Relaxed structures from a DFT study of interstitial H near the interface of amorphous HfO2 on amorphous InGaZnO4

They can include metastable forms and reference structures, such as a clean host or a free molecule. Learned potentials proposed many of the starting structures, and made any amorphous part.

A periodic cell (Ga20HHf40In20O160Zn20, charge +1), relaxed in HSE06:
261
Lattice="11 0 0 0 11 0 0 0 26.3517" pbc="T T T"
O 7.909 1.087 0.048
O 6.066 8.425 0.111
In 1.723 9.326 0.254
O 4.375 5.731 0.431
O 5.197 0.094 0.471
Ga 0.859 4.333 0.712
O 3.442 8.291 0.658
In 9.586 2.12 0.917
O 10.39 5.608 0.873
Zn 5.233 2.033 1.004
O 0.198 7.976 1.127
O 7.679 9.804 1.507
Zn 6.972 7.479 1.585
O 7.191 5.418 1.677
In 4.851 9.572 1.813
In 1.891 1.038 1.919
In 9.707 9.531 1.877
O 0.745 10.298 1.862
O 0.75 2.83 1.976
O 1.845 5.365 1.973
Zn 7.277 0.606 2.065
O 3.647 2.154 2.204
Ga 9.005 5.508 2.214
In 3.635 6.613 2.19
O 8.776 7.447 2.309
O 6.604 2.418 2.383
Ga 0.654 6.765 2.464
O 9.24 3.669 2.63
O 9.256 0.884 2.677
O 5.352 7.75 2.772
O 3.212 10.445 2.817
Zn 2.961 3.789 2.894
Zn 6.198 4.219 2.908
O 1.99 7.827 3.107
O 5.863 10.84 3.397
O 4.509 4.904 3.466
O 10.465 5.926 3.627
Ga 1.646 9.617 3.571
Zn 4.247 0.932 3.707
Zn 8.16 2.455 3.844
In 0.105 3.845 3.785
O 10.29 9.286 3.932
O 1.223 0.599 4.102
O 7.653 5.977 4.534
In 9.101 7.59 4.515
In 10.194 0.362 4.598
O 1.995 4.011 4.576
In 5.784 7.168 4.733
Ga 6.839 10.365 4.851
O 6.789 3.259 5.049
O 3.679 6.841 4.956
O 7.27 8.631 4.986
O 8.178 0.647 5.247
O 10.21 2.636 5.188
O 3.749 1.687 5.403
O 2.065 9.43 5.428
In 3.627 4.842 5.543
Ga 7.254 4.808 5.897
In 2.023 0.608 6.087
Zn 5.441 2.146 6.065
Ga 3 8.023 6.137
O 5.981 0.069 6.341
O 5.631 5.606 6.308
O 9.906 7.491 6.46
O 10.959 10.731 6.498
O 4.741 8.469 6.743
Zn 0.374 8.784 6.749
Ga 10.633 3.037 6.935
Ga 7.736 0.96 7.088
O 0.064 4.75 7.427
O 8.32 4.887 7.405
O 1.807 7.429 7.383
Ga 4.871 10.14 7.482
O 0.994 1.907 7.598
O 3.285 4.51 7.563
Ga 9.757 6.077 7.574
O 6.469 2.227 7.716
Zn 5.54 6.955 7.727
O 3.132 10.711 7.711
O 9.191 2.157 7.764
Zn 1.734 5.608 8.074
O 8.445 10.588 8.093
In 10.387 0.375 8.429
O 7.17 7.272 8.704
O 0.586 9.53 8.84
In 7.8 3.446 8.923
O 5.733 10.392 9.062
Zn 2.024 2.252 9.152
Ga 4.193 4.528 9.246
O 4.5 6.426 9.27
O 10.236 6.655 9.324
In 7.548 9.18 9.262
Ga 2.364 9.991 9.256
Zn 5.495 1.386 9.442
O 3.924 2.681 9.547
O 6.098 4.47 10.002
O 3.615 8.897 10.024
O 2.38 5.399 10.103
Ga 10.887 8.315 10.05
O 2.147 0.462 10.284
O 7.165 1.961 10.29
O 10.076 0.894 10.394
In 6.311 6.581 10.545
Ga 3.144 7.129 10.547
O 9.023 3.948 10.6
O 9.262 8.992 10.596
Ga 9.615 5.676 10.769
O 1.334 2.744 10.938
O 1.367 7.892 11.074
O 6.485 8.756 11.097
Ga 4.917 9.838 11.091
O 5.031 0.668 11.303
In 8.312 0.678 11.363
Zn 0.632 0.617 11.544
In 3.371 1.835 11.561
Ga 1.694 4.398 11.603
O 8.163 6.397 11.624
Zn 6.723 3.338 11.69
O 10.992 5.216 11.907
O 4.535 6.728 11.883
O 3.47 3.909 12.136
In 9.835 3.241 12.468
In 8.545 8.44 12.512
O 0.273 9.961 12.565
O 4.259 9.421 12.786
O 7.914 2.178 12.898
Ga 4.427 5.215 12.891
Ga 1.034 8.339 12.943
O 8.066 10.508 13.003
O 10.76 1.577 13.192
O 6.147 4.514 13.151
O 2.629 1.036 13.323
O 2.006 6.699 13.417
O 10.371 7.492 13.385
Zn 5.534 8.248 13.488
O 1.176 3.928 13.597
Zn 7.724 5.756 13.662
O 7.242 7.614 13.845
Zn 10.239 10.732 13.929
O 9.429 4.607 14.028
Hf 0.245 5.737 14.072
Zn 3.279 10.34 14.117
Hf 1.409 2.126 14.459
Hf 7.387 0.96 14.614
O 4.21 5.499 14.725
O 1.852 8.86 14.717
O 5.627 2.263 15.089
Hf 2.977 7.159 15.241
O 4.72 8.195 15.324
Hf 5.649 4.239 15.409
O 8.936 10.889 15.373
O 0.64 0.316 15.511
O 7.357 5.156 15.621
O 8.392 2.346 15.725
O 6.059 10.829 15.709
O 1.507 5.777 15.803
H 9.42 6.912 15.784
O 2.841 2.628 15.857
O 0.059 2.778 15.936
O 10.038 6.185 15.94
O 3.309 10.745 16.032
Hf 9.152 4.192 16.198
Hf 4.5 1.258 16.532
Hf 9.979 1.136 16.565
Hf 1.353 9.772 16.69
Hf 5.874 9.022 16.762
O 7.604 8.118 16.878
O 2.442 7.873 17.126
O 10.826 8.303 17.148
O 5.396 4.29 17.351
Hf 1.737 3.364 17.482
O 10.88 4.441 17.552
Hf 0.681 6.504 17.556
O 8.305 4.631 17.936
O 5.152 7.407 17.91
O 10.465 10.636 17.852
O 5.819 1.466 18.038
Hf 6.734 6.082 18.219
Hf 9.054 8.802 18.173
O 9.351 2.063 18.262
O 3.443 2.281 18.258
O 2.26 10.298 18.34
O 2.11 5.159 18.549
O 5.119 9.914 18.495
O 7.976 10.452 18.584
O 1 2.047 18.7
Hf 3.563 8.518 19.017
Hf 5.188 3.2 19.164
O 8.114 7.203 19.188
Hf 9.873 3.861 19.29
O 10.597 6.088 19.333
Hf 9.651 0.519 19.634
O 1.64 7.744 19.608
Hf 2.539 0.858 19.695
O 5.835 5.264 19.734
Hf 6.306 0.262 19.761
O 9.984 8.842 20
O 6.818 2.487 20.161
O 4.534 1.275 20.364
Hf 1.412 5.77 20.421
O 8.627 4.803 20.509
O 0.479 0.171 20.596
O 4.244 7.583 20.642
O 2.985 9.916 20.595
O 9.687 2.275 20.736
O 0.447 4.053 20.735
O 4.142 3.828 20.799
O 8.121 0.195 20.935
Hf 9.268 6.722 20.913
Hf 0.779 9.124 21.035
O 2.255 1.988 21.404
O 5.989 9.93 21.424
Hf 4.679 5.712 21.628
Hf 7.548 3.543 21.715
O 0.195 7.02 21.741
Hf 0.368 2.257 21.888
O 7.905 7.838 21.859
O 2.565 5.943 22.018
Hf 4.125 2.333 22.332
O 6.527 5.201 22.293
Hf 4.183 9.227 22.254
Hf 7.904 9.785 22.391
O 2.079 8.7 22.582
O 10.088 9.545 22.564
O 4.045 0.223 22.838
O 8.972 5.656 22.838
O 6.172 2.433 22.864
O 5.092 7.39 23.071
O 8.736 2.895 23.22
O 4.158 4.284 23.221
O 0.591 0.829 23.447
O 0.416 3.405 23.526
Hf 1.54 6.987 23.476
Hf 7.259 6.731 23.557
O 8.522 0.117 24.005
O 7.249 8.778 24.105
O 3.255 2.105 24.294
Hf 9.688 4.435 24.33
Hf 10.403 10.415 24.373
O 3.977 9.268 24.485
O 6.127 0.33 24.578
Hf 7.331 2.004 24.558
O 0.104 6.029 24.591
O 2.964 6.357 24.704
Hf 4.131 0.239 24.872
O 5.896 5.872 24.887
O 0.636 8.631 24.892
Hf 1.201 2.061 25.001
Hf 3.987 4.371 25.187
O 8.508 6.368 25.235
Hf 4.593 7.438 25.32
O 8.202 3.647 25.528
O 5.542 3.095 25.749
Hf 7.289 10.04 25.783
O 10.814 0.789 25.919
O 10.715 3.329 25.924
Hf 10.163 7.28 25.858
O 9.313 9.247 25.874
O 2.242 3.696 25.995
O 2.388 0.375 26.119
Zn 6.822 4.812 26.238

A periodic cell (Ga20HHf40In20O160Zn20, charge +1), relaxed in HSE06:
261
Lattice="11 0 0 0 11 0 0 0 26.3517" pbc="T T T"
O 7.903 1.074 0.058
O 6.059 8.421 0.107
In 1.718 9.328 0.245
O 4.364 5.733 0.431
O 5.193 0.098 0.479
Ga 0.863 4.335 0.716
O 3.433 8.291 0.664
In 9.576 2.125 0.91
O 10.393 5.611 0.877
Zn 5.229 2.033 1.007
O 0.195 7.977 1.127
O 7.674 9.791 1.513
Zn 6.975 7.485 1.577
O 7.191 5.42 1.672
In 4.846 9.571 1.81
In 1.89 1.04 1.913
In 9.706 9.53 1.873
O 0.744 10.299 1.862
O 0.759 2.837 1.985
O 1.843 5.37 1.979
Zn 7.273 0.6 2.061
O 3.647 2.156 2.208
Ga 9.005 5.511 2.215
In 3.63 6.617 2.187
O 8.775 7.445 2.318
O 6.601 2.417 2.389
Ga 0.649 6.769 2.465
O 9.24 3.671 2.629
O 9.252 0.889 2.674
O 5.353 7.749 2.767
O 3.211 10.449 2.819
Zn 2.951 3.79 2.89
Zn 6.191 4.222 2.885
O 1.984 7.827 3.118
O 5.862 10.838 3.398
O 4.509 4.902 3.463
O 10.465 5.928 3.633
Ga 1.645 9.621 3.565
Zn 4.25 0.935 3.704
Zn 8.153 2.457 3.834
In 0.103 3.848 3.785
O 10.286 9.289 3.934
O 1.218 0.606 4.1
O 7.66 5.976 4.537
In 9.105 7.592 4.519
In 10.192 0.364 4.593
O 1.993 4.013 4.58
In 5.794 7.162 4.718
Ga 6.84 10.365 4.85
O 3.69 6.845 4.952
O 7.27 8.631 4.997
O 6.801 3.254 5.064
O 8.179 0.649 5.242
O 10.21 2.639 5.19
O 3.751 1.691 5.402
O 2.071 9.444 5.423
In 3.634 4.841 5.528
Ga 7.26 4.809 5.901
In 2.022 0.618 6.078
Zn 5.441 2.154 6.064
Ga 3.002 8.031 6.12
O 5.981 0.078 6.337
O 5.634 5.605 6.303
O 9.9 7.498 6.474
O 10.963 10.727 6.501
O 4.733 8.483 6.744
Zn 0.376 8.785 6.75
Ga 10.634 3.047 6.933
Ga 7.737 0.982 7.075
O 0.062 4.758 7.434
O 8.323 4.895 7.414
O 1.81 7.438 7.369
O 3.289 4.513 7.549
Ga 4.862 10.156 7.471
O 0.992 1.912 7.59
Ga 9.757 6.088 7.593
O 6.467 2.233 7.721
Zn 5.531 6.962 7.706
O 3.128 10.734 7.715
O 9.194 2.167 7.768
Zn 1.737 5.617 8.048
O 8.446 10.607 8.075
In 10.392 0.378 8.422
O 7.165 7.272 8.683
In 7.812 3.453 8.926
O 0.589 9.522 8.863
Zn 2.007 2.266 9.149
O 5.725 10.394 9.056
Ga 4.198 4.529 9.223
In 7.534 9.189 9.198
O 4.505 6.431 9.26
O 10.247 6.66 9.346
Ga 2.362 10.008 9.25
Zn 5.491 1.395 9.442
O 3.912 2.689 9.548
O 6.104 4.47 9.982
O 3.595 8.902 10.034
O 2.378 5.422 10.073
Ga 10.887 8.322 10.086
O 2.125 0.467 10.294
O 7.161 1.976 10.291
O 10.093 0.874 10.392
In 6.311 6.558 10.516
Ga 3.146 7.131 10.539
O 9.05 3.946 10.618
O 9.239 9.009 10.564
Ga 9.643 5.67 10.796
O 1.308 2.777 10.912
O 1.351 7.867 11.137
O 6.476 8.757 11.063
Ga 4.899 9.844 11.102
O 5.006 0.671 11.29
In 8.326 0.706 11.355
Zn 0.627 0.528 11.564
In 3.346 1.849 11.56
Ga 1.689 4.425 11.558
O 8.174 6.422 11.604
Zn 6.76 3.344 11.702
O 0.035 5.282 11.946
O 4.533 6.727 11.874
O 3.448 3.93 12.129
In 8.303 8.508 12.373
In 9.889 3.204 12.469
O 0.208 9.864 12.576
O 4.251 9.401 12.789
O 7.937 2.175 12.897
Ga 4.452 5.206 12.879
Ga 1.091 8.32 13.008
O 8.023 10.528 12.982
O 6.17 4.519 13.13
O 10.772 1.504 13.166
O 2.631 0.977 13.295
O 1.968 6.668 13.505
Zn 5.466 8.185 13.53
O 1.161 3.801 13.575
O 10.329 7.481 13.591
Zn 7.782 5.769 13.679
O 7.212 7.611 13.823
Zn 10.196 10.709 13.922
O 9.424 4.577 13.976
Hf 0.343 5.541 14.184
Zn 3.321 10.315 14.162
Hf 1.428 2.015 14.495
H 10.045 7.727 14.484
Hf 7.385 0.987 14.629
O 4.269 5.528 14.705
O 1.862 8.838 14.741
O 5.637 2.267 15.086
Hf 2.993 7.122 15.316
Hf 5.677 4.246 15.407
O 4.697 8.211 15.355
O 8.924 10.884 15.371
O 0.629 0.282 15.5
O 7.37 5.176 15.613
O 8.406 2.353 15.725
O 6.057 10.832 15.718
O 2.858 2.592 15.843
O 0.065 2.777 15.913
O 1.696 5.574 15.87
O 10.245 5.984 15.888
O 3.309 10.753 16.052
Hf 9.178 4.253 16.193
Hf 4.515 1.259 16.543
Hf 9.973 1.145 16.567
Hf 1.303 9.737 16.732
Hf 5.855 9.041 16.804
O 7.523 8.035 16.934
O 2.377 7.838 17.143
O 10.787 8.242 17.092
O 5.409 4.31 17.339
Hf 1.767 3.359 17.479
Hf 0.592 6.393 17.466
O 10.878 4.328 17.651
O 10.487 10.594 17.796
O 8.304 4.631 17.944
O 5.097 7.419 17.923
O 5.851 1.48 18.04
Hf 9.043 8.749 18.15
Hf 6.745 6.112 18.192
O 9.331 1.964 18.293
O 3.477 2.297 18.255
O 2.253 10.26 18.356
O 5.098 9.935 18.514
O 7.952 10.391 18.539
O 2.095 5.148 18.565
O 1.039 1.984 18.651
Hf 3.544 8.507 19.041
Hf 5.22 3.217 19.163
O 8.126 7.195 19.224
Hf 9.828 3.75 19.304
O 10.587 6.151 19.311
Hf 9.688 0.392 19.645
Hf 2.558 0.848 19.691
O 5.838 5.292 19.718
O 1.668 7.776 19.695
Hf 6.317 0.261 19.753
O 9.995 9.018 19.955
O 6.838 2.506 20.178
O 4.557 1.278 20.366
Hf 1.374 5.773 20.387
O 8.629 4.757 20.521
O 0.543 0.176 20.61
O 3.007 9.929 20.615
O 9.724 2.175 20.739
O 0.404 4.043 20.722
O 4.263 7.598 20.669
O 4.177 3.829 20.8
O 8.114 0.162 20.906
Hf 9.254 6.654 20.93
Hf 0.799 9.132 21.047
O 2.275 2.009 21.383
O 5.995 9.926 21.439
Hf 4.663 5.721 21.613
O 0.157 7.029 21.743
Hf 7.517 3.56 21.752
Hf 0.386 2.235 21.877
O 7.934 7.824 21.871
O 2.541 5.931 21.989
Hf 4.127 2.334 22.329
O 6.506 5.221 22.292
Hf 4.192 9.231 22.263
Hf 7.908 9.776 22.387
O 2.086 8.689 22.6
O 10.086 9.561 22.564
O 4.045 0.231 22.846
O 8.942 5.617 22.846
O 6.162 2.434 22.89
O 5.09 7.394 23.093
O 8.725 2.884 23.228
O 4.145 4.288 23.217
O 0.608 0.819 23.452
O 0.407 3.391 23.526
Hf 1.535 6.969 23.456
Hf 7.246 6.734 23.569
O 8.517 0.116 24.007
O 7.251 8.776 24.105
O 3.256 2.113 24.3
Hf 9.693 4.414 24.333
Hf 10.403 10.415 24.372
O 3.972 9.275 24.501
O 6.126 0.321 24.586
Hf 7.333 1.989 24.567
O 0.093 6.023 24.583
O 2.956 6.351 24.697
Hf 4.13 0.244 24.876
O 5.89 5.861 24.893
O 0.625 8.63 24.892
Hf 1.202 2.063 25.002
Hf 3.987 4.365 25.182
O 8.5 6.371 25.241
Hf 4.58 7.433 25.319
O 8.216 3.626 25.551
O 5.545 3.094 25.756
Hf 7.287 10.03 25.784
O 10.807 0.795 25.919
O 10.723 3.331 25.932
Hf 10.162 7.277 25.854
O 9.31 9.246 25.879
O 2.243 3.697 26
O 2.384 0.379 26.124
Zn 6.83 4.804 26.233

A periodic cell (Ga20HHf40In20O160Zn20, charge -1), relaxed in HSE06:
261
Lattice="11 0 0 0 11 0 0 0 26.3517" pbc="T T T"
O 7.932 1.107 0.051
O 6.076 8.431 0.111
In 1.729 9.339 0.245
O 4.372 5.748 0.423
O 5.216 0.112 0.473
Ga 0.858 4.344 0.707
O 3.448 8.304 0.656
In 9.621 2.108 0.936
O 10.395 5.62 0.874
Zn 5.248 2.052 1.009
O 0.201 7.986 1.125
O 7.695 9.82 1.503
Zn 6.984 7.481 1.585
O 7.198 5.418 1.686
In 4.875 9.581 1.8
In 1.902 1.054 1.906
In 9.716 9.521 1.894
O 0.758 10.305 1.869
O 0.747 2.837 1.969
O 1.852 5.376 1.966
Zn 7.295 0.621 2.065
O 3.653 2.178 2.198
Ga 9.014 5.526 2.227
In 3.652 6.623 2.191
O 8.783 7.457 2.322
O 6.614 2.422 2.392
Ga 0.667 6.778 2.461
O 9.255 3.686 2.642
O 9.271 0.898 2.703
O 5.367 7.764 2.775
O 3.235 10.481 2.777
Zn 2.977 3.808 2.897
Zn 6.234 4.221 2.963
O 2.007 7.841 3.095
O 5.883 10.846 3.397
O 4.524 4.919 3.466
O 10.485 5.945 3.631
Ga 1.698 9.639 3.558
Zn 4.274 0.952 3.697
In 0.117 3.855 3.793
Zn 8.203 2.454 3.869
O 10.29 9.29 3.944
O 1.228 0.633 4.099
O 7.68 5.998 4.539
In 10.225 0.344 4.641
O 2.005 4.045 4.568
In 9.137 7.592 4.565
In 5.802 7.203 4.748
Ga 6.868 10.387 4.853
O 6.81 3.304 5.022
O 3.69 6.868 4.952
O 7.301 8.654 4.98
O 10.226 2.67 5.215
O 8.214 0.663 5.265
O 3.777 1.726 5.383
O 2.212 9.515 5.362
In 3.644 4.873 5.542
Ga 7.287 4.835 5.913
In 2.059 0.617 6.078
Zn 5.468 2.17 6.066
Ga 3.023 8.075 6.122
O 5.999 0.099 6.324
O 5.66 5.64 6.302
O 9.896 7.489 6.524
O 0.023 10.686 6.539
O 4.788 8.484 6.718
Ga 10.652 3.101 6.966
Zn 0.326 8.755 6.968
Ga 7.757 0.966 7.119
O 8.335 4.899 7.424
O 1.837 7.489 7.377
O 3.293 4.54 7.542
O 0.048 4.806 7.518
Ga 4.909 10.15 7.476
O 1.021 1.939 7.574
O 6.51 2.26 7.694
Ga 9.715 6.151 7.749
Zn 5.606 6.993 7.733
O 3.161 10.707 7.686
O 9.226 2.176 7.777
Zn 1.741 5.65 8.095
O 8.487 10.583 8.087
In 10.41 0.416 8.449
O 7.239 7.295 8.699
In 7.831 3.47 8.948
O 0.575 9.576 8.976
O 5.793 10.431 9.026
Zn 2.099 2.256 9.113
Ga 4.224 4.55 9.234
O 4.542 6.454 9.238
Ga 2.393 10.001 9.237
In 7.577 9.202 9.321
O 10.184 6.785 9.44
Zn 5.531 1.4 9.466
O 3.977 2.699 9.53
O 6.116 4.501 9.989
O 3.648 8.908 9.969
O 2.473 5.331 10.058
O 2.216 0.495 10.226
O 7.201 1.965 10.283
O 10.073 0.947 10.41
Ga 3.207 7.118 10.507
Ga 10.954 8.682 10.511
In 6.367 6.592 10.562
O 8.934 4.041 10.676
O 9.165 9.174 10.77
O 1.386 2.718 10.909
Ga 9.644 5.768 10.866
O 1.482 7.716 11.059
O 6.408 8.728 11.067
Ga 4.894 9.834 11.104
O 5.025 0.654 11.287
In 8.313 0.662 11.409
Zn 0.694 0.671 11.486
In 3.403 1.843 11.572
Ga 1.734 4.381 11.558
Zn 6.897 3.423 11.686
O 8.175 6.495 11.7
O 0.035 5.083 11.874
O 4.563 6.688 11.863
O 3.461 3.894 12.196
O 0.46 9.773 12.159
In 9.915 3.197 12.476
In 8.518 8.561 12.734
O 4.146 9.364 12.746
O 8.011 2.219 12.883
Ga 4.448 5.206 12.914
Ga 1.197 8.186 12.926
O 7.568 10.608 12.976
O 10.762 1.406 13.152
O 6.183 4.512 13.166
O 10.552 7.294 13.18
O 2.622 0.976 13.292
Zn 5.46 8.226 13.438
O 2.135 6.558 13.473
O 1.1 3.776 13.594
Zn 7.77 5.804 13.682
O 7.136 7.61 13.888
Zn 10.41 10.554 13.858
O 9.402 4.601 13.977
Hf 0.273 5.644 14.102
H 9.605 9.185 14.101
Zn 3.264 10.284 14.139
Hf 1.402 2.021 14.477
Hf 7.316 0.959 14.577
O 1.827 8.782 14.692
O 4.308 5.489 14.759
O 5.572 2.247 15.077
Hf 3.009 7.08 15.292
O 4.678 8.225 15.316
O 0.551 0.217 15.432
Hf 5.733 4.22 15.394
O 8.777 10.949 15.401
O 8.364 2.441 15.684
O 7.369 5.247 15.687
O 5.966 10.828 15.733
O 2.822 2.554 15.853
O 0.068 2.722 15.94
O 1.686 5.591 15.863
O 10.244 6.011 15.872
O 3.225 10.741 16.032
Hf 9.178 4.274 16.164
Hf 9.885 1.136 16.513
Hf 4.481 1.225 16.524
Hf 1.284 9.722 16.704
Hf 5.833 9.018 16.758
O 7.507 8.022 16.944
O 2.372 7.854 17.13
O 10.787 8.245 17.142
O 5.421 4.297 17.334
Hf 0.588 6.393 17.419
Hf 1.739 3.342 17.465
O 10.871 4.331 17.629
O 10.458 10.61 17.776
O 5.076 7.408 17.897
O 5.831 1.477 18.033
O 8.319 4.622 17.96
Hf 6.756 6.096 18.128
Hf 9.033 8.746 18.134
O 9.309 1.96 18.278
O 3.457 2.284 18.257
O 2.215 10.268 18.351
O 5.077 9.933 18.484
O 7.941 10.39 18.55
O 2.094 5.131 18.555
O 1.022 2.022 18.715
Hf 3.537 8.508 19.003
Hf 5.212 3.218 19.135
O 8.13 7.179 19.205
Hf 9.826 3.749 19.276
O 10.595 6.138 19.309
Hf 9.682 0.402 19.617
Hf 6.31 0.26 19.724
Hf 2.547 0.854 19.681
O 5.841 5.297 19.691
O 1.675 7.775 19.698
O 9.988 8.998 19.954
O 6.829 2.507 20.164
O 4.551 1.277 20.366
Hf 1.375 5.765 20.358
O 8.648 4.757 20.529
O 0.529 0.174 20.61
O 4.27 7.608 20.647
O 3.001 9.93 20.605
O 9.713 2.18 20.724
O 0.401 4.048 20.737
O 4.178 3.834 20.787
O 8.111 0.171 20.901
Hf 9.259 6.664 20.901
Hf 0.804 9.128 21.024
O 2.274 2.004 21.392
O 5.994 9.926 21.425
Hf 4.678 5.729 21.574
Hf 7.52 3.557 21.726
O 0.16 7.037 21.738
Hf 0.377 2.243 21.856
O 7.936 7.834 21.86
O 2.55 5.936 21.968
Hf 4.196 9.234 22.238
Hf 4.129 2.339 22.311
O 6.514 5.227 22.275
Hf 7.913 9.784 22.373
O 2.087 8.694 22.594
O 10.08 9.561 22.569
O 4.054 0.237 22.84
O 8.948 5.638 22.846
O 6.169 2.443 22.886
O 5.094 7.401 23.075
O 8.742 2.884 23.201
O 4.152 4.294 23.205
O 0.605 0.827 23.448
Hf 1.543 6.967 23.427
O 0.411 3.394 23.519
Hf 7.251 6.744 23.555
O 8.524 0.126 24.006
O 7.245 8.792 24.098
O 3.259 2.122 24.294
Hf 9.695 4.427 24.311
Hf 10.411 10.418 24.364
O 3.988 9.286 24.494
O 6.138 0.342 24.584
Hf 7.353 2.006 24.55
O 0.104 6.03 24.577
O 2.966 6.364 24.685
Hf 4.142 0.255 24.867
O 5.896 5.875 24.886
O 0.636 8.644 24.892
Hf 1.203 2.073 24.988
Hf 3.987 4.378 25.165
O 8.504 6.411 25.234
Hf 4.589 7.446 25.309
O 8.189 3.676 25.492
O 5.539 3.115 25.758
Hf 10.172 7.287 25.846
Hf 7.302 10.047 25.776
O 10.829 0.796 25.923
O 10.709 3.335 25.925
O 9.318 9.256 25.87
O 2.236 3.715 25.982
O 2.401 0.386 26.119
Zn 6.81 4.815 26.248
